Relaxed point defects in Al17P18H3 (Cm)

Each is one defect in a periodic cell, named by the atoms that it adds and removes. Nearby atoms may have rearranged, and its site needn't be the most stable one. Unless it was free, the lattice is the bulk crystal's, which may come from another functional.

Al in place of one P atom (Al35H6P35, charge -1, atomic moments summing to 0.3 μB), loosely relaxed in r2SCAN:
76
Lattice="-10.073 5.8194 -0.0206 -10.073 -5.8194 -0.0206 -3.3319 5.8194 12.7483" pbc="T T T"
Al -13.457 -0.008 -0.026
Al -10.044 1.886 -0.009
Al -3.426 1.924 0.018
Al -13.495 3.86 0.01
H -9.968 5.765 1.165
P -10.112 -1.983 2.341
P -6.666 -0.107 2.27
P -16.803 1.863 2.317
P -6.688 3.832 2.301
P -13.42 -0.028 2.357
P -10.016 1.887 2.366
P -3.385 1.89 2.391
P -13.417 3.839 2.385
P -10.078 5.759 2.576
Al -7.848 -2.001 3.053
Al -14.569 1.905 3.144
Al -7.712 1.852 3.117
Al -11.237 -3.891 3.19
Al -14.559 -1.958 3.15
Al -17.848 -0.088 3.168
Al -11.179 -0.014 3.177
Al -11.191 3.757 3.231
Al -4.482 -0.056 3.258
P -18.052 3.667 5.424
P -14.554 1.946 5.534
P -11.196 0.024 5.564
Al -7.717 1.506 5.588
P -11.203 3.81 5.597
P -4.437 3.908 5.555
P -7.841 5.74 5.567
P -14.743 5.811 5.564
P -11.227 7.712 5.567
H -17.349 4.831 5.834
Al -13.417 0.01 6.335
Al -3.438 1.847 6.284
Al -16.79 1.857 6.305
Al -13.485 3.968 6.261
Al -10.097 5.755 6.346
Al -10.175 -1.959 6.353
Al -6.658 3.838 6.39
Al -9.994 1.918 6.465
H -6.483 2.117 6.48
H -16.802 5.874 7.511
P -13.445 -0.017 8.738
P -16.825 1.938 8.688
P -20.191 3.873 8.719
P -13.46 3.883 8.671
P -10.095 5.784 8.742
P -13.451 7.734 8.677
P -10.162 1.907 8.83
P -6.754 3.879 8.767
P -16.831 5.825 8.931
Al -14.574 1.948 9.437
Al -17.965 3.836 9.538
Al -4.503 3.849 9.481
Al -11.248 3.855 9.544
Al -14.525 5.809 9.528
Al -7.845 5.818 9.534
Al -11.218 7.735 9.516
Al -7.926 1.98 9.596
Al -11.225 -0.025 9.664
P -14.636 2.08 11.83
P -11.198 3.841 11.922
P -17.896 3.865 11.913
P -14.548 5.829 11.915
P -7.81 5.806 11.914
P -11.159 7.74 11.906
P -17.924 7.754 11.949
P -14.625 9.527 11.853
P -21.384 5.779 11.966
H -13.8 1.008 12.229
H -13.893 10.652 12.269
Al -20.164 3.934 12.654
Al -13.423 3.918 12.71
Al -10.055 5.769 12.68
Al -20.197 7.643 12.665

Al in place of one P atom (Al35H6P35, charge -3, atomic moments summing to 0.3 μB), relaxed in r2SCAN:
76
Lattice="-10.073 5.8194 -0.0206 -10.073 -5.8194 -0.0206 -3.3319 5.8194 12.7483" pbc="T T T"
Al -6.745 -0.036 0.004
Al -3.434 1.939 0.011
Al -13.489 3.851 -0.009
Al -6.773 3.912 -0.003
Al -10.046 1.874 0.057
H -9.978 5.802 1.174
P -10.102 -1.975 2.325
P -16.78 1.837 2.298
P -6.74 -0.063 2.375
P -13.422 -0.047 2.358
P -9.974 1.882 2.442
P -3.395 1.909 2.389
P -13.414 3.843 2.374
P -6.75 3.758 2.412
P -10.08 5.779 2.585
Al -7.835 -2.039 3.054
Al -14.551 1.899 3.141
Al -11.242 -3.864 3.198
Al -14.597 -1.954 3.2
Al -17.847 -0.087 3.205
Al -4.506 -0.052 3.202
Al -11.18 -0.011 3.208
Al -11.183 3.763 3.243
Al -7.75 1.831 3.629
P -18.044 3.574 5.416
P -14.536 1.934 5.536
P -14.615 5.804 5.539
P -11.133 0.104 5.57
P -11.162 3.841 5.601
P -4.626 3.907 5.587
P -7.848 5.746 5.585
P -11.257 7.786 5.57
H -17.226 4.683 5.811
Al -6.844 0.836 6.101
Al -10.17 -1.892 6.342
Al -13.404 -0.04 6.297
Al -16.773 1.802 6.325
Al -3.47 1.949 6.308
Al -9.502 2.099 6.294
Al -13.42 3.915 6.308
Al -10.11 5.82 6.323
H -8.485 0.661 6.441
Al -7.085 3.567 6.388
H -6.182 2.105 6.876
P -16.804 5.829 8.633
P -13.41 -0.009 8.723
P -16.82 1.942 8.709
P -10.062 1.922 8.721
P -20.162 3.878 8.713
P -13.433 3.89 8.703
P -10.101 5.82 8.733
P -13.458 7.746 8.693
P -6.761 3.901 8.778
Al -14.559 1.941 9.42
Al -7.837 1.92 9.544
Al -11.177 3.835 9.5
Al -17.901 3.934 9.481
Al -4.514 3.878 9.463
Al -14.617 5.819 9.479
Al -7.855 5.818 9.545
Al -11.22 7.762 9.528
Al -11.162 0.016 9.606
P -14.638 2.088 11.823
P -11.165 3.838 11.908
P -17.913 3.871 11.903
P -21.342 5.777 11.935
P -14.541 5.83 11.896
P -7.833 5.809 11.944
P -17.894 7.74 11.926
P -11.169 7.741 11.929
P -14.616 9.508 11.853
H -13.825 1.002 12.231
H -13.902 10.643 12.289
Al -20.16 7.635 12.642
Al -13.403 3.923 12.69
Al -16.778 5.799 12.715

Al in place of one H atom (Al35H5P36, charge +2), loosely relaxed in r2SCAN:
76
Lattice="-10.073 5.8194 -0.0206 -10.073 -5.8194 -0.0206 -3.3319 5.8194 12.7483" pbc="T T T"
Al -10.056 -1.868 -0.02
Al -3.407 -1.931 -0.004
Al -13.451 0.023 -0.027
H -9.927 5.826 1.159
P -10.111 1.954 2.341
P -13.418 3.861 2.343
P -6.704 3.947 2.336
P -10.087 -1.904 2.382
P -13.444 0.008 2.362
P -16.779 1.964 2.372
P -3.333 1.999 2.36
P -6.667 0.084 2.483
P -10.063 5.832 2.57
Al -7.835 -1.913 3.005
Al -4.306 0.022 3.135
Al -7.908 2.105 3.108
Al -11.204 -3.828 3.199
Al -14.565 -1.916 3.162
Al -17.859 0.027 3.211
Al -11.22 0.031 3.17
Al -14.543 1.945 3.165
Al -11.214 3.858 3.202
Al -6.703 0.068 5.023
P -7.898 1.982 5.493
P -14.523 5.795 5.48
P -11.219 0.013 5.553
P -14.533 1.937 5.55
P -18.001 3.76 5.58
P -11.195 3.871 5.578
P -4.48 3.873 5.569
P -7.834 5.794 5.602
P -11.223 7.739 5.575
Al -10.228 -1.943 6.404
Al -13.448 -0.01 6.378
Al -16.728 1.839 6.381
Al -10.116 1.924 6.393
Al -3.397 1.927 6.363
Al -13.436 3.869 6.352
Al -6.699 3.86 6.374
Al -10.082 5.809 6.392
H -17.514 4.679 6.559
H -16.692 6.013 7.55
P -16.798 1.949 8.738
P -20.176 3.896 8.747
P -13.423 3.891 8.724
P -6.74 3.866 8.746
P -13.429 7.748 8.716
P -13.419 -0.004 8.76
P -10.091 1.937 8.768
P -10.079 5.824 8.77
P -16.785 5.845 8.957
Al -14.541 1.953 9.477
Al -4.487 3.871 9.48
Al -7.838 5.82 9.544
Al -7.888 1.995 9.62
Al -17.952 3.851 9.552
Al -11.191 3.887 9.559
Al -14.485 5.823 9.571
Al -11.198 7.764 9.553
Al -11.19 0.02 9.665
P -14.621 9.574 11.838
P -14.599 2.115 11.857
P -17.906 3.914 11.921
P -14.534 5.848 11.943
P -11.152 3.904 11.968
P -21.381 5.86 11.974
P -7.804 5.851 11.951
P -17.917 7.785 11.965
P -11.16 7.81 11.952
H -13.819 1.012 12.274
H -13.877 10.686 12.257
Al -16.803 1.989 12.715
Al -20.17 4.012 12.66
Al -10.05 5.862 12.677
Al -20.176 7.701 12.692
Al -13.397 7.75 12.713

Al in place of one H atom (Al35H5P36, charge +4), loosely relaxed in r2SCAN:
76
Lattice="-10.073 5.8194 -0.0206 -10.073 -5.8194 -0.0206 -3.3319 5.8194 12.7483" pbc="T T T"
Al -6.613 -3.778 0.011
Al -10.096 -1.959 0.029
Al -13.453 0.045 0.023
Al -3.521 -1.796 0.066
Al -6.751 -0.012 0.094
Al -10.047 1.818 0.065
Al -6.762 3.841 0.055
Al -0.61 0.077 0.283
P -3.424 2.045 2.297
P -10.129 -1.967 2.396
P -13.484 0.046 2.395
P -16.813 1.947 2.355
P -10.095 1.887 2.413
P -13.429 3.903 2.387
P -6.768 3.882 2.401
P -6.683 -0.023 2.518
P -10.138 5.778 2.475
Al -11.302 -3.882 3.092
Al -17.911 0.017 3.134
Al -4.372 0.089 3.143
Al -7.894 -1.963 3.151
Al -14.606 -1.876 3.158
Al -11.253 -0.032 3.178
Al -7.852 1.93 3.155
Al -14.593 1.985 3.184
Al -11.213 3.795 3.224
P -13.614 6.109 5.419
P -11.604 7.322 5.442
P -7.857 2.029 5.529
P -18.268 3.608 5.495
P -7.904 5.888 5.537
P -11.296 -0.082 5.568
P -14.607 2.149 5.57
P -11.075 3.69 5.589
P -4.584 4.076 5.573
H -6.959 0.996 5.895
H -17.92 4.844 6.068
Al -10.415 -2.086 6.397
Al -13.517 0.171 6.37
Al -10.043 1.757 6.421
Al -16.831 1.948 6.396
Al -13.254 3.92 6.427
Al -6.808 3.984 6.365
Al -10.092 5.671 6.395
Al -3.616 2.26 6.621
H -16.691 5.83 7.498
P -20.239 3.823 8.716
P -6.82 3.908 8.74
P -13.484 0.019 8.766
P -16.836 1.936 8.757
P -10.094 1.923 8.777
P -13.437 3.885 8.785
P -10.139 5.809 8.762
P -16.805 5.81 8.907
P -13.497 7.796 8.889
Al -11.219 -0.009 9.466
Al -14.597 1.956 9.516
Al -17.989 3.845 9.505
Al -4.604 3.923 9.469
Al -7.876 1.977 9.57
Al -11.208 3.87 9.592
Al -14.544 5.794 9.616
Al -7.913 5.843 9.554
Al -11.227 7.729 9.608
H -13.387 10.416 11.532
P -21.008 5.868 11.837
P -14.65 1.999 11.91
P -17.99 4.011 11.881
P -7.884 5.916 11.942
P -17.786 7.85 11.924
P -14.515 9.593 11.897
P -11.189 3.885 11.981
P -14.552 5.785 11.98
P -11.186 7.739 11.989
H -12.251 0.457 12.307
Al -16.903 2.076 12.669

Al in place of one H atom (Al35H5P36, charge -2), loosely relaxed in r2SCAN:
76
Lattice="-10.073 5.8194 -0.0206 -10.073 -5.8194 -0.0206 -3.3319 5.8194 12.7483" pbc="T T T"
Al -6.898 -3.889 0.006
Al -9.939 -2.113 -0.003
Al -9.487 -4.902 0.286
H -1.902 -0.112 0.544
H -2.338 0.052 1.169
P -16.726 1.913 2.346
P -10.062 1.934 2.317
P -13.42 3.855 2.329
P -6.689 3.881 2.343
P -10.063 -1.948 2.356
P -13.401 -0.018 2.352
P -6.666 -0.01 2.357
P -3.339 1.934 2.384
P -10.006 5.835 2.414
Al -7.812 -1.971 3.052
Al -14.523 -1.949 3.142
Al -11.154 0.003 3.137
Al -7.82 1.937 3.061
Al -11.172 3.87 3.104
Al -11.153 -3.88 3.171
Al -17.861 0.012 3.153
Al -4.427 -0.021 3.244
Al -14.5 1.933 3.157
P -17.952 3.723 5.434
P -11.149 0.006 5.542
P -7.878 2.096 5.463
P -11.15 3.891 5.515
P -14.474 1.947 5.553
P -4.421 3.865 5.559
P -14.602 5.815 5.562
P -7.774 5.821 5.561
P -11.171 7.765 5.557
H -7.083 1.003 5.878
H -17.214 4.836 5.875
Al -16.709 1.903 6.33
Al -13.409 3.963 6.298
Al -10.031 5.827 6.319
Al -13.431 7.67 6.315
Al -10.078 -1.949 6.354
Al -13.389 -0.011 6.352
Al -10.083 1.956 6.357
Al -6.646 3.915 6.372
H -16.591 5.823 7.543
P -13.413 -0.054 8.727
P -16.745 1.923 8.707
P -10.031 1.93 8.732
P -20.098 3.861 8.708
P -13.383 3.872 8.701
P -6.675 3.852 8.749
P -10.022 5.819 8.703
P -13.394 7.734 8.719
P -16.724 5.809 8.952
Al -11.167 -0.021 9.499
Al -14.494 1.923 9.492
Al -11.147 3.893 9.508
Al -7.793 5.801 9.541
Al -11.162 7.743 9.532
Al -7.823 1.967 9.629
Al -17.878 3.824 9.564
Al -4.446 3.823 9.641
Al -14.428 5.799 9.631
P -14.565 1.967 11.831
P -21.152 5.741 11.817
P -17.839 3.871 11.935
P -11.096 3.95 11.869
P -7.779 5.791 11.914
P -11.158 7.756 11.917
P -14.478 9.719 11.935
P -14.437 5.743 11.991
P -17.957 7.738 11.968
Al -20.088 3.853 12.675
Al -16.714 5.835 12.697
Al -10.002 5.846 12.695
Al -6.668 7.724 12.73
Al -13.447 7.779 12.655
Al -16.7 9.625 12.654

Al in place of one H atom (Al35H5P36, charge +1, atomic moments summing to 0.4 μB), loosely relaxed in r2SCAN:
76
Lattice="-10.073 5.8194 -0.0206 -10.073 -5.8194 -0.0206 -3.3319 5.8194 12.7483" pbc="T T T"
Al -3.413 -1.925 -0.002
Al -6.73 0.023 -0.001
H -9.951 5.813 1.145
P -10.105 -1.926 2.35
P -13.444 0.003 2.339
P -16.784 1.925 2.333
P -10.101 1.945 2.343
P -3.359 1.978 2.339
P -13.431 3.868 2.346
P -6.7 3.911 2.311
P -6.714 0.005 2.526
P -10.072 5.822 2.556
Al -7.882 -2.016 3.132
Al -14.563 -1.922 3.145
Al -4.37 0.018 3.139
Al -14.557 1.937 3.142
Al -7.879 2.05 3.106
Al -11.224 -3.833 3.176
Al -17.854 -0.001 3.177
Al -11.216 0.014 3.151
Al -11.22 3.849 3.194
Al -6.71 0.069 5.264
P -11.201 0.028 5.536
P -14.529 1.957 5.53
P -7.882 2.049 5.49
P -14.483 5.846 5.485
P -11.195 3.882 5.571
P -4.467 3.897 5.557
P -7.827 5.821 5.572
P -11.19 7.773 5.553
P -17.918 3.88 5.692
Al -16.744 1.884 6.341
Al -13.439 3.896 6.337
Al -10.156 -1.918 6.372
Al -13.432 0.016 6.354
Al -10.095 1.943 6.376
Al -3.353 1.962 6.352
Al -6.692 3.907 6.363
Al -10.073 5.827 6.365
H -17.684 4.189 7.221
H -16.688 6.109 7.532
P -13.411 0.013 8.74
P -16.794 1.922 8.713
P -20.197 3.896 8.726
P -13.429 3.908 8.714
P -6.729 3.892 8.74
P -10.079 5.827 8.749
P -13.412 7.773 8.708
P -10.082 1.949 8.757
P -16.765 5.906 8.939
Al -17.932 3.882 9.409
Al -14.549 1.963 9.453
Al -11.193 3.894 9.549
Al -4.478 3.89 9.476
Al -7.844 5.827 9.548
Al -11.181 0.021 9.643
Al -7.879 2.028 9.617
Al -14.476 5.854 9.555
Al -11.186 7.766 9.553
P -14.613 2.117 11.832
P -17.895 3.92 11.834
P -14.623 9.579 11.839
P -21.373 5.843 11.95
P -14.531 5.856 11.928
P -11.158 3.9 11.954
P -7.824 5.849 11.956
P -17.92 7.792 11.958
P -11.151 7.792 11.952
H -13.816 1.02 12.242
H -13.886 10.692 12.263
Al -20.145 3.998 12.628
Al -16.822 1.999 12.689
Al -13.397 3.948 12.713
Al -16.788 5.835 12.694
Al -20.184 7.692 12.673
Al -13.389 7.754 12.714

P in place of one Al atom (Al33H6P37, charge +2), loosely relaxed in r2SCAN:
76
Lattice="-10.073 5.8194 -0.0206 -10.073 -5.8194 -0.0206 -3.3319 5.8194 12.7483" pbc="T T T"
Al -10.043 -1.891 -0.003
Al -13.426 0.045 0.014
Al -6.671 -0.027 0.024
Al -16.767 1.858 -0.024
Al -10.067 1.972 0.011
Al -13.49 3.874 0.036
Al -3.431 1.9 0.064
H -10.054 5.803 1.154
P -6.699 3.884 2.214
P -16.771 1.93 2.341
P -10.088 -1.953 2.361
P -13.425 0.001 2.376
P -6.693 -0.014 2.397
P -3.372 1.905 2.417
P -10.1 1.952 2.364
P -13.454 3.88 2.402
P -10.092 5.812 2.562
Al -7.845 -1.957 3.108
Al -14.504 -1.947 3.141
Al -17.88 0.029 3.133
Al -7.859 1.919 3.062
Al -11.224 -3.841 3.216
Al -11.182 -0.008 3.166
Al -14.548 1.936 3.195
Al -11.239 3.844 3.236
Al -4.469 -0.014 3.327
P -7.898 2.111 5.448
P -17.98 3.736 5.467
P -7.816 5.825 5.537
P -11.179 0.009 5.551
P -14.511 1.955 5.573
P -11.186 3.878 5.601
P -4.453 3.881 5.553
P -14.664 5.824 5.626
P -11.194 7.764 5.582
H -7.057 1.025 5.813
H -17.237 4.852 5.881
Al -10.111 -1.937 6.349
Al -16.745 1.906 6.331
Al -6.678 3.93 6.341
Al -13.458 3.97 6.324
Al -13.461 7.68 6.306
Al -13.413 0.004 6.362
Al -10.098 1.934 6.386
Al -10.065 5.822 6.359
H -16.676 5.759 7.554
P -16.788 1.925 8.723
P -20.133 3.875 8.711
P -13.409 3.878 8.724
P -6.715 3.864 8.717
P -13.405 7.751 8.723
P -13.396 -0.014 8.781
P -10.069 1.907 8.782
P -10.057 5.811 8.763
P -16.762 5.802 8.967
Al -14.538 1.951 9.46
Al -17.939 3.823 9.533
Al -11.185 3.868 9.539
Al -4.475 3.859 9.482
Al -7.816 5.801 9.534
Al -11.166 7.774 9.495
Al -11.15 -0.05 9.6
Al -7.845 1.973 9.572
Al -14.459 5.813 9.564
P -14.66 2.145 11.851
P -11.148 3.849 11.937
P -14.491 5.846 11.947
P -7.801 5.807 11.929
P -17.884 7.763 11.931
P -14.637 9.579 11.852
P -17.981 3.863 11.981
P -21.245 5.675 12.005
P -11.078 7.876 11.967
H -13.979 1.008 12.324
H -13.929 10.709 12.279
P -20.118 3.952 12.667

P in place of one Al atom (Al33H6P37, charge -2), loosely relaxed in r2SCAN:
76
Lattice="-10.073 5.8194 -0.0206 -10.073 -5.8194 -0.0206 -3.3319 5.8194 12.7483" pbc="T T T"
Al -9.963 -1.85 -0.008
Al -9.954 1.858 -0.007
P -7.56 -0.026 0.189
H -9.947 5.814 1.171
P -16.775 1.913 2.32
P -6.701 3.896 2.34
P -10.103 -1.962 2.361
P -13.419 -0.005 2.356
P -6.774 -0.008 2.367
P -3.373 1.928 2.375
P -10.097 1.953 2.369
P -13.451 3.886 2.354
P -10.061 5.813 2.584
Al -7.857 -1.962 3.075
Al -14.548 -1.945 3.146
Al -11.178 -0.002 3.149
Al -14.548 1.939 3.144
Al -7.848 1.957 3.076
Al -11.243 -3.851 3.197
Al -17.833 -0.004 3.192
Al -4.491 0.002 3.209
Al -11.242 3.843 3.198
P -11.176 0.002 5.548
P -14.51 1.947 5.546
P -7.907 2.114 5.475
P -17.991 3.71 5.456
P -14.643 5.821 5.542
P -11.186 3.885 5.577
P -4.44 3.879 5.57
P -7.821 5.829 5.594
P -11.194 7.754 5.58
H -7.108 1.014 5.866
H -17.26 4.827 5.878
Al -13.459 3.971 6.299
Al -13.462 7.67 6.301
Al -10.112 -1.948 6.383
Al -13.412 0.001 6.378
Al -16.739 1.904 6.359
Al -10.101 1.941 6.383
Al -6.672 3.928 6.378
Al -10.069 5.818 6.41
H -16.67 5.824 7.515
P -16.766 1.942 8.729
P -20.128 3.891 8.73
P -13.387 3.879 8.697
P -6.703 3.872 8.749
P -13.385 7.738 8.698
P -13.398 -0.015 8.774
P -10.053 1.911 8.752
P -10.038 5.809 8.791
P -16.751 5.814 8.926
Al -14.52 1.962 9.508
Al -4.453 3.836 9.523
Al -7.838 1.973 9.597
Al -17.91 3.84 9.573
Al -11.158 3.851 9.574
Al -14.452 5.811 9.552
Al -11.153 7.774 9.581
Al -11.152 -0.008 9.66
Al -7.785 5.825 9.652
P -14.603 2.14 11.881
P -11.16 3.659 11.923
P -17.841 3.893 11.939
P -14.481 5.824 11.913
P -17.851 7.761 11.945
P -11.142 7.973 11.923
P -14.613 9.498 11.879
P -21.352 5.819 11.955
P -7.894 5.844 11.975
H -13.872 10.635 12.249
H -13.819 1.019 12.251
Al -20.108 4.024 12.654
Al -6.759 3.966 12.713
Al -16.713 5.822 12.697
Al -20.112 7.608 12.658
Al -6.738 7.69 12.713

P in place of one Al atom (Al33H6P37, charge -4), loosely relaxed in r2SCAN:
76
Lattice="-10.073 5.8194 -0.0206 -10.073 -5.8194 -0.0206 -3.3319 5.8194 12.7483" pbc="T T T"
Al -10.067 -1.968 0.02
Al -13.47 -0.098 -0.014
Al -6.777 0.216 0.004
Al -3.552 2.044 0.015
Al -13.391 3.875 -0.013
Al -6.602 -3.628 0.088
H -8.998 -4.607 0.345
P -6.71 3.872 2.325
P -10.06 5.761 2.336
P -10.087 -2.015 2.409
P -13.443 -0.059 2.406
P -6.704 0.021 2.425
P -16.753 1.9 2.419
P -10.085 1.904 2.368
P -3.38 1.914 2.418
P -13.425 3.857 2.399
Al -7.812 -1.958 3.096
Al -17.939 -0.107 3.124
Al -7.819 2.02 3.115
Al -11.181 -4.028 3.163
Al -14.65 -1.99 3.193
Al -11.188 -0.033 3.168
Al -14.517 1.914 3.198
Al -11.148 3.891 3.165
Al -4.457 -0.026 3.284
P -7.939 2.046 5.538
P -17.971 3.675 5.466
P -11.177 -0.071 5.584
P -14.499 1.891 5.604
P -11.17 3.796 5.6
P -4.459 3.809 5.619
P -14.619 5.744 5.614
P -7.83 5.801 5.579
P -11.227 7.672 5.56
H -7.104 0.976 5.939
H -17.31 4.807 5.965
Al -20.186 3.756 6.324
Al -13.423 -0.083 6.41
Al -16.745 1.844 6.389
Al -13.423 3.897 6.371
Al -6.705 3.893 6.386
Al -10.07 5.754 6.386
Al -13.47 7.618 6.36
Al -10.116 1.862 6.476
H -16.64 5.814 7.585
P -20.086 3.677 8.645
P -13.435 -0.136 8.785
P -16.763 1.865 8.763
P -13.413 3.791 8.792
P -6.744 3.813 8.774
P -10.087 5.694 8.778
P -13.437 7.669 8.751
P -10.108 1.766 8.869
P -16.775 5.745 8.993
Al -11.184 -0.3 9.615
Al -14.509 1.833 9.575
Al -7.869 1.916 9.643
Al -7.851 5.765 9.599
Al -11.205 7.638 9.624
Al -17.918 3.76 9.672
Al -11.191 3.753 9.669
Al -4.519 3.752 9.663
Al -14.478 5.746 9.656
H -12.486 10.364 11.636
P -11.654 1.143 11.824
P -21.173 4.815 11.83
P -14.745 2.053 11.935
P -11.2 7.881 11.934
P -14.575 9.677 11.948
P -18.037 3.928 11.977
P -11.159 4.075 12.026
P -14.53 5.785 12.021
P -7.846 5.822 11.988
P -17.853 7.759 11.989
H -14.252 0.853 12.481
Al -13.419 7.783 12.682

P in place of one Al atom (Al33H6P37, charge +1, atomic moments summing to 0.4 μB), loosely relaxed in r2SCAN:
76
Lattice="-10.073 5.8194 -0.0206 -10.073 -5.8194 -0.0206 -3.3319 5.8194 12.7483" pbc="T T T"
Al -10.051 -1.907 -0.01
Al -3.411 -1.921 0.044
Al -13.419 0.047 0.008
Al -6.732 -0.038 -0.006
Al -16.764 1.88 -0.028
Al -10.069 1.902 -0.018
Al -3.449 1.932 0.053
H -10.043 5.809 1.161
P -6.688 3.925 2.229
P -16.765 1.95 2.347
P -10.102 1.946 2.35
P -10.087 -1.952 2.362
P -13.417 0.014 2.378
P -6.7 -0.01 2.382
P -3.377 1.919 2.414
P -13.451 3.893 2.395
P -10.084 5.816 2.571
Al -7.846 1.951 3.022
Al -14.515 -1.928 3.14
Al -7.845 -1.943 3.116
Al -17.862 0.037 3.139
Al -11.227 -3.838 3.217
Al -11.178 -0.004 3.172
Al -14.542 1.946 3.192
Al -11.234 3.839 3.223
Al -4.477 -0.005 3.31
P -7.897 2.125 5.423
P -17.989 3.736 5.481
P -7.816 5.834 5.545
P -11.172 0.002 5.561
P -14.51 1.955 5.576
P -11.183 3.874 5.59
P -4.446 3.886 5.556
P -14.658 5.822 5.612
P -11.196 7.76 5.586
H -7.053 1.035 5.782
H -17.247 4.854 5.897
Al -16.745 1.911 6.344
Al -6.676 3.935 6.34
Al -13.454 3.969 6.321
Al -13.464 7.678 6.305
Al -10.117 -1.946 6.386
Al -13.408 0.005 6.373
Al -10.088 1.934 6.381
Al -10.064 5.817 6.36
H -16.686 5.786 7.542
P -16.792 1.931 8.733
P -20.15 3.847 8.749
P -13.409 3.873 8.719
P -6.713 3.868 8.719
P -13.415 7.739 8.71
P -13.389 -0.016 8.788
P -10.061 1.902 8.773
P -10.057 5.794 8.753
P -16.771 5.801 8.956
Al -14.54 1.947 9.469
Al -11.183 3.858 9.541
Al -4.47 3.851 9.486
Al -7.821 5.804 9.544
Al -11.194 7.725 9.545
Al -11.14 -0.045 9.633
Al -7.841 1.976 9.58
Al -17.943 3.831 9.566
Al -14.47 5.807 9.561
P -14.662 2.115 11.859
P -11.16 3.828 11.934
P -14.52 5.812 11.937
P -7.827 5.823 11.937
P -11.168 7.735 11.948
P -17.871 7.782 11.936
P -14.626 9.554 11.854
P -17.922 3.925 11.989
P -21.214 5.752 12.017
H -13.967 0.974 12.309
H -13.871 10.66 12.271
P -20.097 3.994 12.662

P in place of one Al atom (Al33H6P37, charge -1, atomic moments summing to 0.4 μB), loosely relaxed in r2SCAN:
76
Lattice="-10.073 5.8194 -0.0206 -10.073 -5.8194 -0.0206 -3.3319 5.8194 12.7483" pbc="T T T"
Al -10.024 -1.878 -0.012
Al -10.011 1.887 -0.007
P -7.711 -0.013 0.303
H -9.952 5.817 1.163
P -16.768 1.922 2.326
P -13.438 3.878 2.348
P -6.693 3.886 2.346
P -10.102 -1.963 2.361
P -13.421 -0.006 2.36
P -6.761 -0.007 2.368
P -3.361 1.931 2.37
P -10.096 1.954 2.369
P -10.055 5.812 2.575
Al -7.863 -1.975 3.101
Al -7.855 1.969 3.102
Al -11.233 -3.856 3.201
Al -14.539 -1.948 3.153
Al -17.83 -0.004 3.18
Al -11.181 -0.003 3.153
Al -4.447 -0.002 3.206
Al -14.54 1.94 3.151
Al -11.233 3.848 3.201
P -14.507 1.949 5.547
P -7.906 2.108 5.491
P -17.99 3.719 5.472
P -14.652 5.82 5.532
P -11.168 0.002 5.551
P -11.184 3.886 5.578
P -4.436 3.877 5.57
P -7.811 5.831 5.579
P -11.194 7.753 5.58
H -7.104 1.009 5.875
H -17.256 4.836 5.883
Al -13.459 3.972 6.294
Al -13.464 7.667 6.296
Al -10.117 -1.95 6.392
Al -13.406 0.001 6.366
Al -16.734 1.903 6.355
Al -10.106 1.944 6.392
Al -6.668 3.931 6.371
Al -10.059 5.819 6.385
H -16.656 5.821 7.511
P -16.764 1.94 8.724
P -20.137 3.878 8.745
P -13.391 3.886 8.698
P -6.696 3.867 8.742
P -13.391 7.734 8.7
P -13.389 -0.013 8.76
P -10.061 1.922 8.766
P -10.022 5.808 8.767
P -16.76 5.812 8.921
Al -14.518 1.956 9.481
Al -4.449 3.846 9.501
Al -7.837 1.975 9.59
Al -17.91 3.836 9.567
Al -11.16 3.882 9.555
Al -14.467 5.812 9.552
Al -7.774 5.818 9.634
Al -11.158 7.739 9.558
Al -11.152 -0.008 9.656
P -14.601 2.11 11.858
P -11.158 3.767 11.947
P -17.84 3.882 11.935
P -14.5 5.828 11.917
P -17.851 7.771 11.94
P -11.14 7.866 11.948
P -14.603 9.533 11.861
P -21.322 5.818 11.957
P -7.878 5.835 11.961
H -13.8 1.003 12.232
H -13.852 10.657 12.237
Al -20.097 3.993 12.669
Al -6.748 3.96 12.715
Al -16.733 5.824 12.71
Al -20.104 7.642 12.672
Al -6.736 7.69 12.716

P in place of one Al atom (Al33H6P37, charge -3, atomic moments summing to 0.5 μB), loosely relaxed in r2SCAN:
76
Lattice="-10.073 5.8194 -0.0206 -10.073 -5.8194 -0.0206 -3.3319 5.8194 12.7483" pbc="T T T"
Al -13.595 -3.748 -0.008
Al -10.057 -1.929 0.048
Al -13.488 -0.074 -0.013
Al -6.722 0.151 0.024
Al -13.4 3.892 0.003
Al -6.6 -3.662 0.142
H -19.142 0.632 0.369
P -6.73 3.917 2.29
P -10.086 -1.984 2.425
P -13.448 -0.031 2.4
P -6.707 0.057 2.426
P -10.094 1.935 2.366
P -3.382 1.948 2.411
P -13.423 3.882 2.408
P -10.064 5.797 2.354
P -16.76 1.931 2.467
Al -7.812 -1.918 3.115
Al -7.829 2.064 3.107
Al -11.191 -3.991 3.168
Al -14.664 -1.956 3.174
Al -17.943 -0.077 3.153
Al -11.196 -0.004 3.167
Al -14.513 1.939 3.21
Al -11.153 3.919 3.171
Al -4.454 0.002 3.279
P -7.941 2.073 5.529
P -17.97 3.704 5.473
P -11.184 -0.047 5.576
P -14.493 1.915 5.611
P -11.165 3.81 5.601
P -4.467 3.839 5.604
P -14.628 5.771 5.605
P -7.829 5.826 5.591
P -11.236 7.701 5.561
H -7.093 1.004 5.901
H -17.33 4.845 5.992
Al -20.188 3.784 6.307
Al -13.484 7.647 6.346
Al -13.422 -0.063 6.413
Al -16.74 1.873 6.382
Al -13.422 3.927 6.358
Al -6.706 3.914 6.386
Al -10.075 5.776 6.363
Al -10.116 1.872 6.478
H -16.642 5.859 7.571
P -20.086 3.743 8.628
P -13.449 7.698 8.741
P -13.449 -0.117 8.799
P -16.769 1.893 8.757
P -13.416 3.824 8.779
P -6.746 3.832 8.773
P -10.079 5.724 8.761
P -10.118 1.781 8.881
P -16.775 5.779 8.978
Al -14.523 1.867 9.549
Al -11.205 7.68 9.533
Al -7.874 1.94 9.643
Al -17.914 3.793 9.644
Al -11.184 3.796 9.627
Al -14.483 5.772 9.643
Al -7.843 5.786 9.588
Al -11.218 -0.263 9.66
Al -4.53 3.771 9.671
P -21.092 4.385 11.733
H -12.476 10.121 11.679
P -14.688 2.089 11.923
P -11.257 7.782 11.897
P -11.464 0.716 12.033
P -18.048 3.94 11.962
P -11.149 4.013 12.017
P -14.542 5.789 12.011
P -7.815 5.848 11.976
P -17.861 7.778 11.992
P -14.584 9.717 11.962
H -14.22 0.867 12.464
Al -13.499 7.797 12.703
